Relaxed structures from a DFT study of Sn on Ga's site at the Ga core of the Lomer edge dislocation in GaP (F-43m)

They can include metastable forms and reference structures, such as a clean host or a free molecule. Learned potentials proposed many of the starting structures, and made any amorphous part.

The defect in the dipole's cell (Ga279P280Sn, charge +1), relaxed in r2SCAN:
560
Lattice="19.1433 -19.3605 -1.9294 19.1434 19.3605 1.9258 0 0 15.4207" pbc="T T T"
Ga 19.157 -17.305 -0.003
P 17.359 -15.867 -0.002
P 21.171 -15.92 -0.004
Ga 19.651 -11.771 -0.003
Ga 23.483 -11.802 -0.008
Ga 15.906 -11.669 -0.001
Ga 12.145 -11.505 -0.001
P 21.588 -10.386 -0.003
P 25.479 -10.445 -0.007
P 10.207 -10.253 -0.001
P 14.076 -10.259 -0.001
P 17.818 -10.335 -0.001
Ga 8.295 -6.414 -0.002
Ga 12.119 -6.414 0
Ga 15.872 -6.311 0
Ga 19.595 -6.223 -0.002
Ga 23.451 -6.206 -0.003
Ga 27.38 -6.12 -0.004
Ga 31.322 -6.12 -0.005
P 10.207 -5.159 -0.002
P 6.459 -5.024 -0.003
P 13.955 -5.025 0
P 17.66 -4.844 -0.002
P 21.47 -4.828 -0.002
P 25.356 -4.769 -0.003
P 33.346 -4.769 -0.003
P 29.351 -4.654 -0.003
Ga 8.996 -1.194 -0.002
Ga 11.418 -1.194 -0.001
Ga 5.306 -0.804 -0.006
Ga 15.108 -0.804 -0.005
Ga 1.458 -0.719 -0.002
Ga 18.957 -0.72 -0.002
Ga 22.837 -0.671 -0.002
Ga 35.865 -0.67 -0.004
Ga 26.785 -0.574 -0.003
Ga 31.917 -0.573 -0.003
P 10.207 2.901 1.826
P 18.78 -18.65 1.925
Ga 21.376 -14.556 1.925
Ga 17.575 -14.508 1.926
P 23.383 -13.194 1.926
P 19.533 -13.137 1.926
P 15.832 -12.993 1.927
Ga 10.207 -8.963 1.927
Ga 14.067 -8.967 1.927
Ga 17.822 -8.997 1.927
Ga 21.596 -8.997 1.926
Ga 25.483 -9.014 1.925
Ga 29.351 -9.018 1.925
P 8.273 -7.703 1.926
P 12.141 -7.703 1.927
P 15.947 -7.625 1.927
P 19.69 -7.591 1.926
P 23.529 -7.611 1.925
P 27.417 -7.559 1.925
Ga 10.207 -3.882 1.926
Ga 6.575 -3.719 1.925
Ga 13.839 -3.72 1.928
Ga 17.473 -3.49 1.926
Ga 21.291 -3.454 1.926
Ga 25.226 -3.371 1.925
Ga 33.476 -3.371 1.924
Ga 29.351 -3.22 1.925
P 8.449 -2.429 1.925
P 11.965 -2.429 1.926
P 4.911 -2.137 1.923
P 15.504 -2.137 1.924
P 19.29 -2.069 1.926
P 23.148 -2.034 1.926
P 35.553 -2.034 1.924
P 27.154 -1.927 1.925
P 31.548 -1.927 1.924
Ga 7.781 1.794 1.916
Ga 12.634 1.794 1.915
Ga 3.857 2.002 1.925
Ga 16.558 2.001 1.924
Ga 20.401 2.056 1.925
Ga 24.18 2.118 1.926
Ga 34.522 2.119 1.924
Ga 27.702 2.577 1.925
Ga 31 2.576 1.925
P 5.962 3.331 1.919
P 14.453 3.33 1.918
P 18.388 3.44 1.925
P 22.2 3.492 1.926
P 25.76 3.773 1.925
P 32.942 3.773 1.925
P 29.351 4.123 1.925
Ga 8.258 7.455 1.887
Ga 12.157 7.455 1.886
Ga 16.075 7.558 1.92
Ga 19.908 7.589 1.925
Ga 23.653 7.691 1.925
Ga 27.413 7.855 1.925
P 10.207 8.895 1.923
P 14.079 8.916 1.921
P 17.97 8.974 1.925
P 21.74 9.025 1.925
P 25.482 9.101 1.924
Ga 23.686 13.05 1.924
Ga 19.963 13.137 1.925
Ga 16.108 13.154 1.925
P 18.088 14.532 1.925
P 21.898 14.517 1.923
Ga 19.157 -17.305 3.854
P 17.359 -15.867 3.853
P 21.171 -15.92 3.854
Ga 19.651 -11.771 3.854
Ga 23.483 -11.802 3.859
Ga 15.905 -11.669 3.854
Ga 12.145 -11.505 3.854
P 21.588 -10.386 3.854
P 25.479 -10.444 3.858
P 10.207 -10.253 3.854
P 14.076 -10.259 3.855
P 17.818 -10.335 3.854
Ga 8.295 -6.415 3.854
Ga 12.119 -6.414 3.855
Ga 15.872 -6.311 3.855
Ga 19.595 -6.224 3.854
Ga 23.451 -6.206 3.854
Ga 27.38 -6.12 3.854
Ga 31.322 -6.12 3.854
P 10.207 -5.159 3.854
P 6.459 -5.024 3.853
P 13.956 -5.025 3.856
P 17.66 -4.844 3.854
P 21.47 -4.828 3.854
P 25.356 -4.769 3.853
P 33.346 -4.769 3.852
P 29.351 -4.654 3.853
Ga 8.996 -1.197 3.854
Ga 11.418 -1.197 3.855
Ga 5.301 -0.809 3.854
Ga 15.114 -0.809 3.855
Ga 1.456 -0.721 3.854
Ga 18.959 -0.721 3.854
Ga 22.838 -0.671 3.853
Ga 35.864 -0.671 3.851
Ga 26.785 -0.574 3.853
Ga 31.917 -0.574 3.852
P 7.408 0.495 3.855
P 13.007 0.495 3.854
P 3.507 0.659 3.854
P 16.907 0.659 3.854
P 20.778 0.711 3.854
P 24.661 0.785 3.853
P 34.041 0.786 3.851
P 28.231 1.296 3.852
P 30.471 1.296 3.852
Sn 10.207 4.45 3.854
Ga 6.089 4.695 3.855
Ga 14.327 4.694 3.853
Ga 18.182 4.805 3.854
Ga 21.984 4.852 3.853
Ga 25.662 5.094 3.852
Ga 33.039 5.094 3.852
Ga 29.351 5.369 3.852
P 8.15 6.042 3.855
P 12.265 6.041 3.854
P 16.175 6.167 3.853
P 20.026 6.223 3.853
P 23.726 6.368 3.853
P 27.419 6.574 3.852
P 31.283 6.574 3.852
Ga 14.075 10.346 3.854
Ga 17.962 10.363 3.853
Ga 21.736 10.364 3.852
Ga 25.491 10.394 3.852
P 16.03 11.749 3.853
P 23.611 11.736 3.852
P 12.141 11.802 3.854
P 19.868 11.769 3.853
Ga 18.267 15.906 3.853
Ga 22.085 15.87 3.851
P 20.268 17.292 3.852
P 18.781 -18.649 5.781
Ga 21.388 -14.554 5.782
Ga 17.578 -14.508 5.781
P 23.399 -13.2 5.783
P 19.539 -13.138 5.781
P 15.834 -12.993 5.782
Ga 10.207 -8.963 5.782
Ga 14.067 -8.967 5.782
Ga 17.822 -8.996 5.782
Ga 21.596 -8.997 5.783
Ga 25.48 -9.014 5.788
Ga 29.351 -9.019 5.79
P 8.273 -7.703 5.781
P 12.141 -7.703 5.783
P 15.947 -7.625 5.783
P 19.689 -7.591 5.782
P 23.527 -7.609 5.782
P 27.416 -7.559 5.782
Ga 10.207 -3.882 5.782
Ga 6.575 -3.719 5.781
Ga 13.839 -3.72 5.784
Ga 17.473 -3.49 5.783
Ga 21.291 -3.454 5.782
Ga 25.226 -3.37 5.781
Ga 33.476 -3.371 5.78
Ga 29.351 -3.22 5.781
P 8.449 -2.429 5.782
P 11.965 -2.429 5.783
P 4.911 -2.137 5.784
P 15.504 -2.137 5.785
P 19.29 -2.069 5.782
P 23.148 -2.034 5.781
P 35.554 -2.033 5.779
P 27.154 -1.926 5.78
P 31.548 -1.926 5.78
Ga 7.781 1.795 5.794
Ga 12.636 1.794 5.793
Ga 3.857 2.002 5.784
Ga 16.558 2.001 5.784
Ga 20.401 2.056 5.782
Ga 24.18 2.118 5.781
Ga 34.522 2.119 5.779
Ga 27.702 2.577 5.78
Ga 31 2.577 5.78
P 5.962 3.331 5.79
P 14.453 3.331 5.789
P 18.388 3.44 5.783
P 22.2 3.492 5.781
P 25.76 3.773 5.78
P 32.942 3.773 5.78
P 29.351 4.123 5.78
Ga 8.258 7.455 5.823
Ga 12.157 7.455 5.822
Ga 16.075 7.558 5.787
Ga 19.908 7.589 5.782
Ga 23.653 7.691 5.78
Ga 27.413 7.855 5.78
P 10.207 8.895 5.786
P 14.079 8.916 5.786
P 17.97 8.974 5.782
P 21.74 9.025 5.78
P 25.482 9.102 5.78
Ga 23.686 13.05 5.779
Ga 19.963 13.137 5.78
Ga 16.108 13.154 5.782
P 18.088 14.532 5.781
P 21.898 14.517 5.78
P 10.207 2.901 5.882
Ga 19.163 -17.303 7.709
P 17.362 -15.868 7.709
P 21.179 -15.92 7.709
Ga 19.653 -11.771 7.709
Ga 23.488 -11.802 7.711
Ga 15.906 -11.669 7.71
Ga 12.145 -11.505 7.709
P 25.489 -10.454 7.709
P 21.59 -10.387 7.709
P 10.207 -10.253 7.709
P 14.077 -10.259 7.71
P 17.819 -10.336 7.71
Ga 8.295 -6.414 7.709
Ga 12.119 -6.414 7.71
Ga 15.872 -6.311 7.711
Ga 19.594 -6.223 7.71
Ga 23.45 -6.205 7.71
Ga 27.379 -6.12 7.71
Ga 31.323 -6.12 7.709
P 10.207 -5.159 7.71
P 6.459 -5.024 7.708
P 13.955 -5.025 7.712
P 17.66 -4.844 7.711
P 21.47 -4.828 7.71
P 25.356 -4.769 7.709
P 33.346 -4.769 7.708
P 29.351 -4.653 7.708
Ga 8.996 -1.193 7.71
Ga 11.419 -1.194 7.71
Ga 5.306 -0.804 7.714
Ga 15.108 -0.804 7.715
Ga 1.458 -0.719 7.711
Ga 18.957 -0.719 7.71
Ga 22.837 -0.671 7.709
Ga 35.865 -0.67 7.707
Ga 26.785 -0.573 7.708
Ga 31.917 -0.573 7.707
P 7.41 0.499 7.726
P 13.004 0.499 7.726
P 3.509 0.661 7.713
P 16.905 0.661 7.713
P 20.777 0.711 7.71
P 24.66 0.785 7.709
P 34.042 0.786 7.707
P 28.231 1.296 7.708
P 30.471 1.296 7.708
Ga 6.139 4.718 7.718
Ga 14.276 4.717 7.717
Ga 18.171 4.807 7.711
Ga 21.98 4.852 7.709
Ga 25.661 5.094 7.708
Ga 33.041 5.094 7.708
Ga 29.351 5.369 7.708
P 8.242 5.972 7.716
P 12.172 5.972 7.716
P 16.159 6.161 7.711
P 20.02 6.222 7.709
P 23.724 6.367 7.708
P 27.418 6.574 7.708
P 31.283 6.574 7.708
Ga 14.079 10.347 7.717
Ga 17.962 10.363 7.71
Ga 21.736 10.364 7.708
Ga 25.491 10.394 7.707
P 23.611 11.736 7.707
P 12.142 11.802 7.711
P 16.031 11.751 7.711
P 19.869 11.77 7.708
Ga 18.268 15.906 7.709
Ga 22.085 15.87 7.708
P 20.268 17.292 7.708
Ga 10.208 4.468 7.751
P 18.784 -18.648 9.636
Ga 21.391 -14.552 9.636
Ga 17.58 -14.507 9.636
P 23.402 -13.2 9.636
P 19.54 -13.139 9.636
P 15.835 -12.993 9.637
Ga 10.207 -8.963 9.637
Ga 14.067 -8.967 9.637
Ga 17.822 -8.997 9.637
Ga 21.597 -8.997 9.636
Ga 25.483 -9.019 9.636
Ga 29.351 -9.025 9.635
P 8.273 -7.703 9.636
P 12.141 -7.703 9.638
P 15.947 -7.625 9.638
P 19.69 -7.592 9.637
P 23.53 -7.611 9.636
P 27.417 -7.56 9.635
Ga 10.207 -3.881 9.638
Ga 6.576 -3.718 9.636
Ga 13.838 -3.718 9.639
Ga 17.471 -3.488 9.639
Ga 21.289 -3.453 9.637
Ga 25.225 -3.369 9.636
Ga 33.477 -3.37 9.635
Ga 29.351 -3.219 9.635
P 8.45 -2.428 9.638
P 11.964 -2.428 9.639
P 4.912 -2.135 9.641
P 15.502 -2.135 9.642
P 19.288 -2.067 9.638
P 23.147 -2.033 9.636
P 35.555 -2.033 9.635
P 27.154 -1.926 9.636
P 31.548 -1.926 9.635
Ga 7.846 1.833 9.643
Ga 12.568 1.833 9.643
Ga 3.875 2.01 9.639
Ga 16.54 2.01 9.638
Ga 20.396 2.057 9.637
Ga 24.178 2.119 9.636
Ga 34.524 2.12 9.634
Ga 27.701 2.577 9.635
Ga 31 2.577 9.635
P 10.207 2.98 9.648
P 5.982 3.331 9.64
P 14.432 3.331 9.639
P 18.379 3.44 9.637
P 22.196 3.492 9.636
P 25.759 3.773 9.635
P 32.943 3.773 9.635
P 29.351 4.123 9.635
Ga 8.266 7.426 9.645
Ga 12.149 7.426 9.645
Ga 16.07 7.559 9.639
Ga 19.906 7.589 9.637
Ga 23.652 7.691 9.635
Ga 27.413 7.855 9.635
P 10.207 8.886 9.639
P 14.069 8.907 9.638
P 17.968 8.973 9.637
P 21.739 9.025 9.635
P 25.481 9.101 9.635
Ga 23.686 13.05 9.635
Ga 19.963 13.137 9.636
Ga 16.109 13.155 9.638
P 18.088 14.533 9.637
P 21.898 14.517 9.636
Ga 19.163 -17.303 11.563
P 17.362 -15.867 11.563
P 21.179 -15.92 11.562
Ga 19.653 -11.771 11.563
Ga 23.488 -11.802 11.561
Ga 15.906 -11.669 11.564
Ga 12.145 -11.505 11.564
P 25.489 -10.454 11.562
P 21.59 -10.387 11.563
P 10.207 -10.253 11.564
P 14.076 -10.259 11.565
P 17.819 -10.336 11.564
Ga 8.295 -6.415 11.564
Ga 12.119 -6.415 11.565
Ga 15.872 -6.311 11.565
Ga 19.595 -6.223 11.564
Ga 23.45 -6.205 11.562
Ga 27.379 -6.12 11.561
Ga 31.323 -6.12 11.561
P 10.207 -5.16 11.565
P 6.46 -5.024 11.563
P 13.955 -5.025 11.566
P 17.66 -4.844 11.565
P 21.47 -4.828 11.564
P 25.356 -4.769 11.563
P 33.346 -4.769 11.562
P 29.351 -4.653 11.562
Ga 8.997 -1.189 11.564
Ga 11.418 -1.189 11.565
Ga 5.317 -0.795 11.564
Ga 15.097 -0.794 11.565
Ga 1.462 -0.717 11.565
Ga 18.952 -0.717 11.565
Ga 22.835 -0.67 11.564
Ga 35.867 -0.67 11.562
Ga 26.784 -0.573 11.563
Ga 31.918 -0.573 11.562
P 7.421 0.512 11.565
P 12.993 0.512 11.564
P 3.515 0.664 11.565
P 16.9 0.664 11.565
P 20.774 0.712 11.564
P 24.659 0.786 11.564
P 34.043 0.786 11.562
P 28.231 1.296 11.563
P 30.471 1.296 11.563
Ga 10.207 4.458 11.565
Ga 6.145 4.718 11.565
Ga 14.269 4.718 11.564
Ga 18.167 4.808 11.564
Ga 21.979 4.853 11.564
Ga 25.66 5.094 11.563
Ga 33.041 5.094 11.563
Ga 29.351 5.369 11.563
P 8.245 5.971 11.565
P 12.169 5.971 11.565
P 16.156 6.16 11.564
P 20.018 6.221 11.564
P 23.723 6.367 11.563
P 27.418 6.573 11.563
P 31.283 6.574 11.563
Ga 14.075 10.341 11.564
Ga 17.961 10.363 11.564
Ga 21.736 10.364 11.563
Ga 25.491 10.393 11.562
P 16.029 11.749 11.564
P 23.611 11.736 11.562
P 12.141 11.8 11.564
P 19.868 11.769 11.563
Ga 18.269 15.908 11.564
Ga 22.087 15.872 11.564
P 20.27 17.293 11.564
P 18.781 -18.649 13.49
Ga 21.388 -14.554 13.489
Ga 17.578 -14.508 13.491
P 23.399 -13.2 13.489
P 19.539 -13.139 13.491
P 15.834 -12.993 13.492
Ga 10.207 -8.963 13.492
Ga 14.067 -8.967 13.492
Ga 17.822 -8.996 13.492
Ga 21.596 -8.997 13.49
Ga 25.48 -9.014 13.483
Ga 29.351 -9.019 13.481
P 8.273 -7.703 13.491
P 12.141 -7.703 13.493
P 15.946 -7.625 13.493
P 19.689 -7.591 13.491
P 23.527 -7.609 13.489
P 27.416 -7.559 13.489
Ga 10.207 -3.881 13.491
Ga 6.576 -3.718 13.49
Ga 13.838 -3.718 13.494
Ga 17.472 -3.488 13.491
Ga 21.29 -3.454 13.491
Ga 25.226 -3.37 13.49
Ga 33.476 -3.37 13.489
Ga 29.351 -3.22 13.49
P 8.45 -2.428 13.49
P 11.964 -2.428 13.492
P 4.912 -2.135 13.488
P 15.502 -2.135 13.489
P 19.289 -2.068 13.491
P 23.147 -2.033 13.491
P 35.554 -2.033 13.489
P 27.154 -1.926 13.49
P 31.548 -1.926 13.49
Ga 7.846 1.833 13.487
Ga 12.568 1.833 13.486
Ga 3.875 2.01 13.491
Ga 16.54 2.01 13.491
Ga 20.396 2.057 13.491
Ga 24.178 2.119 13.491
Ga 34.524 2.12 13.489
Ga 27.702 2.577 13.49
Ga 31 2.577 13.49
P 10.207 2.98 13.481
P 5.982 3.331 13.491
P 14.432 3.331 13.489
P 18.379 3.44 13.491
P 22.196 3.492 13.491
P 25.759 3.773 13.49
P 32.943 3.773 13.49
P 29.351 4.123 13.49
Ga 8.266 7.426 13.485
Ga 12.149 7.426 13.484
Ga 16.07 7.558 13.489
Ga 19.906 7.589 13.491
Ga 23.652 7.691 13.49
Ga 27.413 7.855 13.49
P 10.207 8.886 13.491
P 14.069 8.907 13.491
P 17.968 8.972 13.491
P 21.739 9.025 13.49
P 25.481 9.101 13.49
Ga 23.686 13.05 13.489
Ga 19.963 13.137 13.49
Ga 16.109 13.155 13.49
P 18.088 14.533 13.49
P 21.898 14.516 13.49
P 7.41 0.499 15.403
P 13.004 0.499 15.403
P 3.509 0.661 15.417
P 16.905 0.66 15.416
P 20.777 0.711 15.418
P 24.66 0.785 15.419
P 34.042 0.786 15.417
P 28.231 1.296 15.418
P 30.471 1.296 15.418
Ga 10.207 4.469 15.377
Ga 6.139 4.718 15.412
Ga 14.276 4.717 15.411
Ga 18.171 4.807 15.418
Ga 21.98 4.852 15.418
Ga 25.661 5.094 15.418
Ga 33.041 5.094 15.418
Ga 29.351 5.369 15.418
P 8.242 5.972 15.414
P 12.172 5.972 15.413
P 16.159 6.161 15.417
P 20.02 6.222 15.418
P 23.724 6.367 15.418
P 27.418 6.574 15.418
P 31.283 6.574 15.418
Ga 14.079 10.347 15.411
Ga 17.962 10.363 15.417
Ga 21.736 10.364 15.418
Ga 25.491 10.393 15.417
P 23.612 11.736 15.417
P 12.142 11.802 15.418
P 16.031 11.751 15.417
P 19.868 11.769 15.418
Ga 18.268 15.907 15.418
Ga 22.086 15.872 15.416
P 20.269 17.293 15.417
